Relaxed structures: Ia-3 Dy2O3(110) on P-4m2 InGaAs2(100) [zincblende (110)]

2 cells of Dy2O3(110) on 6 of InGaAs2(100), with [001] along [021]; the film is strained by −2.8% and −4.3% in the plane and +3.5% along its normal. The learned potential PET-MAD placed the film on the substrate, for up to three pairs of terminations. DFT then relaxed up to 6 Å on each side of the interface, with the rest of the substrate held and the rest of the film rigid, and the same atoms of each slab alone.

The strained slab of Ia-3 Dy2O3(110) alone (80 Dy and 120 O atoms), relaxed in r2SCAN+rVV10:
200
Lattice="8.2574 5.929 0 -8.2574 11.8581 0 0 0 32" pbc="T T F"
O -2.43 3.79 7.106
Dy 1.622 8.346 7.126
Dy -6.636 11.31 7.127
O -2.43 12.684 7.105
O 3.288 3.186 7.16
O 3.653 7.607 7.169
O -4.604 10.572 7.169
O 3.288 12.08 7.16
O -0.254 0.503 7.303
O -0.253 9.397 7.302
Dy -0.745 2.569 7.399
Dy 3.282 5.423 7.353
Dy -4.976 8.388 7.353
Dy -0.744 11.463 7.398
O 5.366 5.09 7.52
O 1.17 6.341 7.48
O -2.892 8.054 7.52
O 1.169 15.234 7.479
Dy -2.803 5.857 7.6
Dy -2.802 14.751 7.6
Dy 4.5 8.771 8.79
Dy -3.757 11.736 8.79
O 0.484 3.431 8.882
O 2.246 9.328 8.947
O -6.011 12.293 8.947
O 0.484 12.324 8.882
Dy 6.731 5.653 9.078
O -1.297 6.427 9.15
Dy -1.526 8.618 9.077
O -1.297 15.321 9.15
Dy 2.556 2.701 9.177
O 6.461 7.882 9.187
O -1.796 10.847 9.187
Dy 2.556 11.595 9.177
O 2.861 4.944 9.446
O -5.397 7.909 9.446
Dy 0.641 5.552 9.497
O 4.636 10.921 9.477
O -3.621 13.886 9.477
Dy 0.641 14.445 9.497
Dy -0.421 2.533 10.871
O 3.998 8.032 10.938
O -4.259 10.997 10.937
Dy -0.421 11.427 10.871
O 5.475 5.054 10.95
O 7.955 6.213 10.998
O -2.782 8.019 10.95
O -0.302 9.177 10.998
Dy -2.364 5.875 11.122
Dy 1.855 8.861 11.121
Dy -6.402 11.826 11.121
Dy -2.364 14.769 11.122
O 1.405 6.719 11.243
O 1.405 15.613 11.243
O 1.747 2.262 11.261
O -0.522 4.685 11.297
O 1.747 11.156 11.262
O -0.522 13.578 11.297
Dy 3.517 5.875 11.385
Dy -4.741 8.84 11.385
O 4.702 10.844 12.727
O -3.555 13.809 12.727
O -1.414 2.239 12.824
Dy 6.649 5.869 12.784
Dy -1.608 8.834 12.784
O -1.414 11.132 12.824
O 2.477 4.669 12.969
Dy 0.517 5.681 13.048
Dy 4.648 8.644 13.047
Dy -3.61 11.609 13.047
O 2.477 13.562 12.969
Dy 0.517 14.574 13.048
O -1.44 6.692 13.128
O -1.44 15.585 13.128
Dy 2.647 2.526 13.312
O 2.451 9.12 13.271
Dy 2.647 11.419 13.312
O -5.806 12.084 13.271
O 4.593 6.445 13.367
O -3.665 9.41 13.367
Dy -2.462 5.503 14.709
Dy -2.462 14.397 14.709
O 7.523 6.139 14.847
O 1.54 6.675 14.819
O -0.735 9.104 14.847
O 1.54 15.569 14.819
O -0.363 4.649 14.871
O -0.363 13.542 14.871
Dy -0.812 2.496 14.986
Dy 3.389 5.503 14.977
Dy -4.869 8.467 14.977
Dy -0.812 11.39 14.986
O 1.345 2.186 15.094
O 3.838 3.361 15.132
O 5.329 9.269 15.126
O 1.345 11.079 15.094
O -2.928 12.234 15.126
O 3.838 12.254 15.132
Dy 1.45 8.81 15.255
Dy -6.808 11.775 15.255
Dy 0.369 5.819 16.64
O 4.632 6.378 16.592
O -3.625 9.342 16.592
Dy 0.369 14.712 16.64
O -1.844 6.403 16.678
O -1.845 15.297 16.678
Dy 2.583 2.717 16.916
Dy 6.712 5.679 16.916
Dy -1.545 8.644 16.916
O 2.863 9.419 16.857
Dy 2.583 11.611 16.916
O -5.395 12.384 16.857
O 2.303 4.908 16.976
O 2.303 13.802 16.976
O -1.246 1.993 17.15
O 0.534 7.947 17.239
Dy 4.797 8.505 17.189
O -1.246 10.886 17.15
Dy -3.461 11.469 17.189
O 0.534 16.84 17.239
Dy 3.717 5.516 18.576
Dy -4.54 8.48 18.576
O 1.328 2.07 18.699
O 3.821 3.245 18.737
O -0.163 5.054 18.704
O 1.328 10.964 18.699
O 3.821 12.139 18.737
O -0.163 13.948 18.704
Dy -2.28 5.899 18.843
Dy -2.28 14.793 18.843
Dy 1.778 8.823 18.853
Dy -6.48 11.788 18.853
O 5.901 5.221 18.984
O 3.627 7.649 19.012
O -2.356 8.186 18.984
O 5.53 9.675 18.959
O -4.631 10.614 19.012
O -2.728 12.64 18.959
Dy -0.632 2.892 19.121
Dy -0.632 11.785 19.121
O 0.558 7.882 20.449
O 0.558 16.775 20.449
Dy 2.524 2.913 20.533
Dy 2.524 11.807 20.533
O 2.721 5.202 20.565
O -5.536 8.167 20.565
O 6.601 7.631 20.713
O -1.657 10.595 20.713
Dy 0.511 5.671 20.774
Dy 4.657 8.66 20.779
O 2.693 9.663 20.847
Dy -3.6 11.624 20.779
O -5.564 12.628 20.847
Dy 0.512 14.564 20.774
Dy 6.771 5.476 21.023
O -1.689 6.145 21.038
Dy -1.486 8.441 21.023
O -1.689 15.038 21.038
O 0.455 3.468 21.119
O 0.455 12.361 21.119
Dy 1.696 8.487 22.443
Dy -6.561 11.452 22.443
O 3.415 3.177 22.603
O 3.765 7.613 22.561
O 5.653 9.647 22.593
O -4.493 10.578 22.561
O 3.415 12.07 22.603
O -2.604 12.611 22.593
Dy 3.349 5.467 22.748
Dy -4.909 8.431 22.748
Dy -0.757 2.559 22.788
O 1.194 6.297 22.841
O 7.963 6.333 22.841
O -0.295 9.298 22.841
Dy -0.757 11.453 22.788
O 1.194 15.19 22.841
O 5.517 5.133 22.88
O -2.74 8.098 22.88
Dy -2.623 5.841 23.166
Dy -2.623 14.734 23.166
O 0.502 3.482 24.297
Dy 4.476 8.848 24.339
O 2.274 9.398 24.347
Dy -3.781 11.812 24.339
O -5.983 12.362 24.347
O 0.502 12.376 24.297
Dy 6.786 5.721 24.497
Dy -1.472 8.685 24.497
Dy 2.609 2.698 24.578
Dy 2.609 11.592 24.578
O -1.127 6.569 24.739
O 6.251 7.732 24.73
O -2.006 10.696 24.73
O -1.127 15.462 24.739
Dy 0.739 5.491 24.782
Dy 0.739 14.385 24.782
O 2.849 4.988 24.863
O -5.409 7.953 24.863
O 4.615 10.905 24.912
O -3.643 13.869 24.912

The interface (72 As, 80 Dy, 36 Ga, 36 In and 120 O atoms), relaxed in r2SCAN+rVV10:
344
Lattice="8.2574 5.929 0 -8.2574 11.8581 0 0 0 57.6" pbc="T T F"
As -2.07 4.101 7.175
As 2.058 4.101 7.175
As -6.199 10.031 7.175
As -2.07 10.031 7.175
As 2.058 10.031 7.175
As -2.07 15.96 7.175
In -0.006 5.509 7.813
In 4.123 5.509 7.813
In -4.135 11.438 7.813
In -0.006 11.438 7.813
In 4.123 11.438 7.813
In -0.006 17.367 7.813
As 0 1.605 9.421
Ga -2.063 2.978 9.375
Ga 2.066 2.978 9.375
As -4.128 7.534 9.421
As 0 7.534 9.421
As 4.129 7.534 9.421
Ga -6.192 8.907 9.375
Ga -2.063 8.907 9.375
Ga 2.066 8.907 9.375
As -4.128 13.463 9.421
As 0 13.463 9.421
Ga -2.063 14.836 9.375
As -2.064 4.307 11.49
As 2.065 4.307 11.49
In 0.001 5.923 11.514
In 4.13 5.923 11.514
As -6.192 10.236 11.49
As -2.064 10.236 11.49
As 2.065 10.236 11.49
In -4.128 11.852 11.514
In 0.001 11.852 11.514
In 4.13 11.852 11.514
As -2.064 16.165 11.49
In 0.001 17.781 11.514
As 0 1.602 13.563
Ga -2.064 2.965 13.563
Ga 2.064 2.965 13.563
As -4.129 7.531 13.563
As 0 7.531 13.563
As 4.129 7.531 13.563
Ga -6.193 8.894 13.563
Ga -2.064 8.894 13.563
Ga 2.064 8.893 13.563
As -4.129 13.46 13.563
As 0 13.46 13.563
Ga -2.064 14.823 13.563
In 0 0 15.627
As -2.064 4.327 15.627
As 2.064 4.327 15.627
In -4.129 5.929 15.627
In 0 5.929 15.627
In 4.129 5.929 15.627
As -6.193 10.256 15.627
As -2.064 10.256 15.627
As 2.064 10.256 15.627
In -4.129 11.858 15.627
In 0 11.858 15.627
As -2.064 16.185 15.627
As 0 1.602 17.691
Ga -2.064 2.965 17.691
Ga 2.064 2.965 17.691
As -4.129 7.531 17.691
As 0 7.531 17.691
As 4.129 7.531 17.691
Ga -6.193 8.894 17.691
Ga -2.064 8.894 17.691
Ga 2.064 8.893 17.691
As -4.129 13.46 17.691
As 0 13.46 17.691
Ga -2.064 14.823 17.691
In 0 0 19.756
As -2.064 4.327 19.756
As 2.064 4.327 19.756
In -4.129 5.929 19.756
In 0 5.929 19.756
In 4.129 5.929 19.756
As -6.193 10.256 19.756
As -2.064 10.256 19.756
As 2.064 10.256 19.756
In -4.129 11.858 19.756
In 0 11.858 19.756
As -2.064 16.185 19.756
As 0 1.602 21.82
Ga -2.064 2.965 21.82
Ga 2.064 2.965 21.82
As -4.129 7.531 21.82
As 0 7.531 21.82
As 4.129 7.531 21.82
Ga -6.193 8.894 21.82
Ga -2.064 8.894 21.82
Ga 2.064 8.893 21.82
As -4.129 13.46 21.82
As 0 13.46 21.82
Ga -2.064 14.823 21.82
In 0 0 23.884
As -2.064 4.327 23.884
As 2.064 4.327 23.884
In -4.129 5.929 23.884
In 0 5.929 23.884
In 4.129 5.929 23.884
As -6.193 10.256 23.884
As -2.064 10.256 23.884
As 2.064 10.256 23.884
In -4.129 11.858 23.884
In 0 11.858 23.884
As -2.064 16.185 23.884
As 0.008 1.638 25.94
Ga 2.053 8.89 25.937
Ga 6.158 8.876 25.918
As -4.13 13.458 25.936
Ga -2.054 14.785 25.873
Ga 2.07 14.786 25.886
Ga 2.072 2.998 25.979
As -4.109 7.506 25.984
As -0.006 7.499 25.988
As 4.095 7.501 25.983
Ga -2.046 8.899 25.984
As 0.008 13.41 26.003
As 6.199 4.49 27.772
As -6.153 10.358 27.85
In 0.029 0.079 28.032
As -2.105 4.295 28.004
As 2.078 10.271 28.021
In -4.019 11.868 28.014
As 2.03 4.254 28.118
In -0.004 5.883 28.071
In 4.04 5.928 28.111
In -4.127 5.982 28.142
As -2.02 10.213 28.109
In 0.001 11.862 28.165
Ga 2.072 14.512 29.446
Ga -2.031 14.597 29.379
Ga 6.129 8.38 29.604
Ga 2.078 8.476 29.684
Ga 2.023 2.701 30.134
As -3.97 13.406 30.087
As -0.066 1.359 30.32
As -0.003 7.314 30.267
As -4.164 7.503 30.303
Ga -2.04 8.903 30.255
As -0.025 13.52 30.274
As 4.078 7.291 30.394
O 2.01 3.339 31.89
O -1.738 9.801 31.88
Dy 2.037 5.471 32.622
O 3.839 9.369 32.627
O 1.706 11.953 32.745
O -4.325 12.298 32.72
Dy 1.901 14.15 32.721
Dy 3.924 11.518 32.848
O 6.193 6.649 32.931
O -6.626 10.366 32.901
Dy -4.208 14.467 32.891
Dy -0.263 17.383 32.927
Dy -0.189 8.544 32.99
Dy -2.324 11.738 33.014
O -2.196 5.074 33.147
O 1.656 7.517 33.094
O -2.125 13.97 33.12
Dy 5.822 8.745 33.176
O 3.821 4.773 33.428
O -4.405 7.809 33.378
Dy -5.469 11.585 34.358
O 1.056 5.037 34.539
Dy 2.787 8.774 34.475
O 0.694 0.657 34.552
O -1.261 7.592 34.572
O -1.209 16.429 34.634
O 0.631 9.57 34.697
O 1.023 13.999 34.705
Dy 1.128 2.817 34.803
Dy 5.2 5.785 34.754
O -3.425 10.758 34.782
Dy 1.116 11.715 34.803
O -1.015 3.125 34.93
Dy -3.165 8.629 34.883
O 3.249 10.928 34.945
O -1.061 12.013 34.878
O -5.054 13.863 34.873
Dy -1.152 5.378 34.997
O 4.73 7.943 34.956
Dy -1.155 14.271 35.053
O 3.945 4.864 36.436
Dy -0.031 17.295 36.424
O -4.339 7.831 36.469
O 2.156 7.806 36.486
Dy -0.05 8.381 36.471
O -6.065 10.774 36.466
O -2.542 4.813 36.657
Dy 1.879 5.584 36.681
Dy 5.988 8.54 36.73
Dy -2.283 11.48 36.69
O -2.57 13.668 36.665
O 6.286 6.346 36.778
O -1.995 9.286 36.801
Dy 1.825 14.464 36.755
O 1.52 3.298 36.901
Dy 3.766 2.739 36.978
O -0.215 6.26 37.012
Dy 3.76 11.623 37.005
O 1.551 12.236 36.991
O -0.243 15.198 37.058
Dy 4.846 5.727 38.38
Dy -3.412 8.692 38.38
O -1.022 3.244 38.502
O 4.742 7.998 38.54
O 0.469 9.153 38.507
O -3.516 10.962 38.54
O -7.789 12.118 38.507
O -1.022 12.137 38.502
Dy 2.585 8.308 38.646
Dy -5.672 11.273 38.646
Dy -1.472 5.385 38.656
Dy -1.472 14.278 38.656
O 4.936 3.593 38.815
O 2.662 6.022 38.787
O -3.321 6.558 38.815
O -5.596 8.986 38.787
O 3.033 10.461 38.762
O -5.224 13.426 38.762
Dy 0.937 2.422 38.924
Dy 0.937 11.316 38.924
O -0.268 6.328 40.265
Dy 6.043 8.338 40.321
Dy -2.215 11.303 40.321
O -0.268 15.221 40.265
O 5.848 6.04 40.361
O -2.409 9.004 40.361
O 1.958 3.61 40.507
O 1.958 12.503 40.507
Dy -0.213 8.528 40.585
Dy 3.917 11.492 40.586
Dy -4.341 14.456 40.586
Dy -0.213 17.422 40.585
O -2.383 4.551 40.666
O -2.383 13.445 40.666
Dy 1.787 5.753 40.85
O 1.983 8.052 40.809
O -6.274 11.017 40.809
Dy 1.787 14.647 40.85
O -0.158 1.833 40.905
O -0.158 10.727 40.905
Dy -1.361 5.74 42.247
Dy -1.361 14.633 42.247
O 4.798 3.63 42.409
O -3.46 6.594 42.409
O 5.169 8.069 42.385
O 2.894 10.497 42.357
O -3.088 11.033 42.385
O -5.363 13.462 42.357
Dy 1.045 2.776 42.515
Dy 5.246 5.782 42.523
Dy -3.011 8.747 42.523
Dy 1.045 11.669 42.515
O 3.089 6.093 42.632
O -5.169 9.057 42.632
O 0.597 4.918 42.67
O -0.895 7.903 42.664
O 0.597 13.811 42.67
O -0.895 16.796 42.664
Dy 2.984 8.362 42.792
Dy -5.273 11.326 42.792
O -0.198 1.901 44.13
O -0.198 10.794 44.13
O -1.979 4.84 44.216
Dy 4.066 11.353 44.178
O -1.979 13.733 44.216
Dy -4.192 14.318 44.178
O 1.571 7.753 44.394
O -6.686 10.717 44.394
O 2.131 3.37 44.513
Dy 1.851 5.561 44.454
Dy 5.979 8.528 44.453
Dy -2.278 11.493 44.453
O 2.131 12.264 44.513
Dy 1.851 14.455 44.454
Dy 7.895 5.703 44.726
O 5.681 6.286 44.688
Dy -0.363 8.667 44.726
O -2.577 9.251 44.688
O 3.9 9.225 44.776
O -4.358 12.19 44.776
Dy 0.697 2.754 46.123
Dy 0.697 11.648 46.123
O -3.66 6.205 46.231
O 3.11 6.222 46.224
O -5.147 9.187 46.224
O -3.66 15.098 46.231
O 0.601 5.032 46.254
O 0.601 13.926 46.254
Dy -1.548 5.34 46.37
Dy 2.655 8.367 46.4
Dy -5.603 11.332 46.4
Dy -1.548 14.233 46.37
O -1.102 7.496 46.506
O -1.102 16.389 46.506
O 0.794 0.619 46.557
O -1.495 3.038 46.561
Dy 5.078 5.392 46.633
Dy -3.18 8.357 46.633
O 0.794 9.513 46.557
O -1.495 11.931 46.561
Dy 1.902 5.405 48.034
O 3.873 9.315 48.037
O -4.384 12.279 48.037
Dy 1.902 14.298 48.034
O 1.724 3.101 48.078
O 1.724 11.995 48.078
O 6.067 6.563 48.292
O -2.191 9.528 48.292
Dy 3.93 11.512 48.336
Dy -4.327 14.477 48.336
O 1.768 7.538 48.389
Dy -0.198 8.517 48.419
O -6.489 10.503 48.389
Dy -0.198 17.41 48.419
O -2.094 5.118 48.548
O -2.094 14.012 48.548
O 3.953 4.821 48.622
O -4.304 7.785 48.622
Dy 5.934 8.716 48.718
Dy -2.323 11.681 48.718
Dy 2.789 8.832 49.931
Dy -5.468 11.796 49.931
O 0.754 0.763 49.968
O 0.754 9.657 49.968
O 1.048 5.141 50.069
Dy 5.136 5.756 50.106
Dy -3.121 8.72 50.106
O 1.048 14.035 50.069
Dy 1.15 2.846 50.186
O -1.355 7.542 50.199
Dy 1.15 11.739 50.186
O -1.355 16.435 50.199
O -1.014 3.261 50.389
Dy -1.003 5.417 50.393
O 4.576 7.75 50.417
O -3.681 10.715 50.417
O 3.251 10.979 50.358
O -1.014 12.154 50.389
O -5.006 13.943 50.358
Dy -1.003 14.31 50.393
